Relaxed point defects in AlMg3Mo4N8 (P63/mmc)

Each is one defect in a periodic cell, named by the atoms that it adds and removes. Nearby atoms may have rearranged, and its site needn't be the most stable one. Unless it was free, the lattice is the bulk crystal's, which may come from another functional.

One N vacancy (Al6Mg18Mo24N47), relaxed in r2SCAN:
95
Lattice="-8.7171 -5.0328 0 8.7171 -5.0328 0 0 0 10.4311" pbc="T T T"
Mg -1.447 -2.516 0
Mg 1.447 -2.516 0
N -1.389 -9.26 1.264
N 1.389 -9.26 1.264
N -5.812 -6.708 1.33
N -2.906 -6.65 1.284
N 0 -6.714 1.33
N 2.906 -6.65 1.284
N 5.812 -6.708 1.33
N -4.302 -4.228 1.276
N -1.504 -4.226 1.284
N 1.504 -4.226 1.284
N 4.302 -4.228 1.276
N 0 -1.611 1.282
Mo 0 -8.394 2.608
Mo -7.268 -5.865 2.609
Mo -4.358 -5.87 2.61
Mo -1.453 -5.878 2.612
Mo 1.453 -5.878 2.612
Mo 4.358 -5.87 2.61
Mo 7.268 -5.865 2.609
Mo -5.816 -3.359 2.607
Mo -2.903 -3.356 2.609
Mo 0 -3.354 2.612
Mo 2.903 -3.356 2.609
Mo 5.816 -3.359 2.607
N -1.391 -9.255 3.944
N 1.391 -9.255 3.944
N -5.81 -6.71 3.886
N -2.901 -6.653 3.941
N 0 -6.726 3.899
N 2.901 -6.653 3.941
N 5.81 -6.71 3.886
N -4.3 -4.228 3.939
N -1.506 -4.229 3.94
N 1.506 -4.229 3.94
N 4.3 -4.228 3.939
N 0 -1.608 3.947
Mg -4.356 -7.548 5.22
Mg 4.356 -7.548 5.22
Mg -5.818 -5.026 5.223
Al -2.9 -5.042 5.241
Mg 0 -5.045 5.231
Al 2.9 -5.042 5.241
Mg 5.818 -5.026 5.223
Mg -1.456 -2.526 5.22
Mg 1.456 -2.526 5.22
Mg -1.43 -7.569 5.291
Mg 1.43 -7.569 5.291
Al 0 -0.046 5.309
N -4.312 -5.835 6.495
N -1.518 -5.818 6.49
N 1.518 -5.818 6.49
N 4.312 -5.835 6.495
N -2.906 -3.411 6.493
N 0 -3.357 6.546
N 2.906 -3.411 6.493
N -5.792 -3.348 6.521
N 5.792 -3.348 6.521
N -1.426 -0.844 6.488
N 1.426 -0.844 6.488
Mo -2.912 -6.707 7.828
Mo 0 -6.651 7.823
Mo 2.912 -6.707 7.828
Mo -7.245 -4.192 7.783
Mo -4.359 -4.181 7.827
Mo -1.463 -4.193 7.834
Mo 1.463 -4.193 7.834
Mo 4.359 -4.181 7.827
Mo 7.245 -4.192 7.783
Mo -2.901 -1.683 7.828
Mo 0 -1.68 7.825
Mo 2.901 -1.683 7.828
N -2.925 -8.364 9.11
N 0 -8.431 9.085
N 2.925 -8.364 9.11
N 0 -3.357 9.113
N -4.322 -5.836 9.152
N -1.558 -5.817 9.185
N 1.558 -5.817 9.185
N 4.322 -5.836 9.152
N -2.91 -3.407 9.158
N 2.91 -3.407 9.158
N -1.39 -0.837 9.153
N 1.39 -0.837 9.153
Al 0 -10.055 10.361
Mg -1.449 -7.55 10.398
Mg 1.449 -7.55 10.398
Mg -4.359 -7.544 10.429
Mg 4.359 -7.544 10.429
Mg -5.827 -5.023 10.405
Al -2.909 -5.034 10.416
Mg 0 -5.046 10.409
Al 2.909 -5.034 10.416
Mg 5.827 -5.023 10.405
